Relaxed structures: Fm-3m BaTe(100) on Pnma Ca2Ge(001)

3 cells of BaTe(100) on 2 of Ca2Ge(001), with [011] along [010]; the film is strained by +2.3% and −2.9% in the plane and +0.3% along its normal. The learned potential PET-MAD placed the film on the substrate, for up to three pairs of terminations. DFT then relaxed up to 6 Å on each side of the interface, with the rest of the substrate held and the rest of the film rigid, and the same atoms of each slab alone.

The interface (18 Ba, 40 Ca, 20 Ge and 18 Te atoms), relaxed in r2SCAN+rVV10:
96
Lattice="4.8228 0 0 0 15.2309 0 0 0 56" pbc="T T F"
Ca 3.617 3.532 7.343
Ca 3.617 11.148 7.343
Ge 1.203 1.95 8.002
Ca 1.197 6.615 8.002
Ge 1.203 9.566 8.002
Ca 1.197 14.23 8.002
Ca 3.615 1.082 9.504
Ca 3.615 8.698 9.504
Ge 3.609 5.694 9.627
Ge 3.609 13.31 9.627
Ca 1.204 3.701 10.393
Ca 1.204 11.317 10.393
Ca 1.208 7.516 11.673
Ca 1.208 15.131 11.673
Ge 3.617 1.931 12.352
Ge 3.617 9.546 12.352
Ca 3.617 4.983 12.593
Ca 3.617 12.598 12.593
Ca 1.206 2.633 13.966
Ca 1.206 10.248 13.966
Ge 1.206 5.685 14.207
Ge 1.206 13.3 14.207
Ca 3.617 0.141 14.884
Ca 3.617 7.756 14.884
Ca 3.617 3.948 16.174
Ca 3.617 11.564 16.174
Ge 1.206 1.877 16.851
Ge 1.206 9.493 16.851
Ca 1.206 6.44 17.092
Ca 1.206 14.056 17.092
Ca 3.617 1.175 18.465
Ca 3.617 8.79 18.465
Ge 3.617 5.738 18.706
Ge 3.617 13.354 18.706
Ca 1.206 3.667 19.383
Ca 1.206 11.283 19.383
Ca 1.206 7.475 20.673
Ca 1.206 15.09 20.673
Ge 3.617 1.931 21.351
Ge 3.617 9.546 21.351
Ca 3.617 4.983 21.591
Ca 3.617 12.598 21.591
Ca 1.206 2.633 22.965
Ca 1.206 10.248 22.965
Ge 1.206 5.685 23.206
Ge 1.206 13.3 23.206
Ca 3.617 0.103 23.841
Ca 3.617 7.738 23.893
Ca 3.616 3.899 25.037
Ca 3.616 11.456 25.362
Ge 1.204 1.86 25.763
Ge 1.204 9.463 26.049
Ca 1.205 6.434 26.085
Ca 1.205 14.151 26.061
Ca 3.615 1.191 27.413
Ge 3.616 5.411 27.579
Ge 3.616 13.418 27.691
Ca 3.616 8.384 27.78
Ca 1.205 3.779 28.05
Ca 1.205 11.735 28.323
Te 1.207 2.375 30.851
Ba 3.618 5.175 30.918
Te 1.206 7.752 30.942
Ba 3.618 14.888 30.939
Te 1.206 12.488 31.387
Ba 3.618 10.124 31.473
Ba 1.206 2.455 34.495
Te 3.617 5 34.543
Ba 1.206 7.507 34.609
Te 3.617 15.167 34.576
Ba 1.206 12.663 34.748
Te 3.617 10.062 34.773
Te 1.206 2.46 38.15
Ba 3.617 4.998 38.15
Te 1.206 7.537 38.15
Ba 3.617 10.075 38.15
Te 1.206 12.614 38.15
Ba 3.617 15.152 38.15
Ba 1.206 2.46 41.671
Te 3.617 4.998 41.671
Ba 1.206 7.537 41.671
Te 3.617 10.075 41.671
Ba 1.206 12.614 41.671
Te 3.617 15.152 41.671
Te 1.21 2.466 45.173
Ba 3.623 5.003 45.194
Te 1.21 7.543 45.173
Ba 3.623 10.081 45.194
Te 1.21 12.62 45.173
Ba 3.623 15.157 45.194
Ba 1.213 2.463 48.595
Ba 1.213 7.54 48.595
Ba 1.213 12.617 48.595
Te 3.622 5.003 48.675
Te 3.622 10.08 48.675
Te 3.622 15.157 48.675

The strained slab of Fm-3m BaTe(100) alone (18 Ba and 18 Te atoms), relaxed in r2SCAN+rVV10:
36
Lattice="4.8228 0 0 0 15.2309 0 0 0 30.72" pbc="T T F"
Te 1.207 2.452 6.596
Te 1.207 7.529 6.596
Te 1.207 12.606 6.596
Ba 3.62 4.989 6.675
Ba 3.62 10.066 6.675
Ba 3.62 15.143 6.675
Ba 1.204 2.451 10.075
Te 3.615 4.991 10.097
Ba 1.204 7.528 10.075
Te 3.615 10.068 10.097
Ba 1.204 12.605 10.075
Te 3.615 15.145 10.097
Te 1.202 2.448 13.598
Ba 3.613 4.986 13.598
Te 1.202 7.525 13.598
Ba 3.613 10.063 13.598
Te 1.202 12.602 13.598
Ba 3.613 15.14 13.598
Ba 1.202 2.448 17.12
Te 3.613 4.986 17.12
Ba 1.202 7.525 17.12
Te 3.613 10.063 17.12
Ba 1.202 12.602 17.12
Te 3.613 15.14 17.12
Te 1.206 2.454 20.622
Ba 3.619 4.991 20.643
Te 1.206 7.531 20.622
Ba 3.619 10.068 20.643
Te 1.206 12.608 20.622
Ba 3.619 15.145 20.643
Ba 1.209 2.451 24.044
Ba 1.209 7.528 24.044
Ba 1.209 12.605 24.044
Te 3.618 4.991 24.124
Te 3.618 10.068 24.124
Te 3.618 15.145 24.124
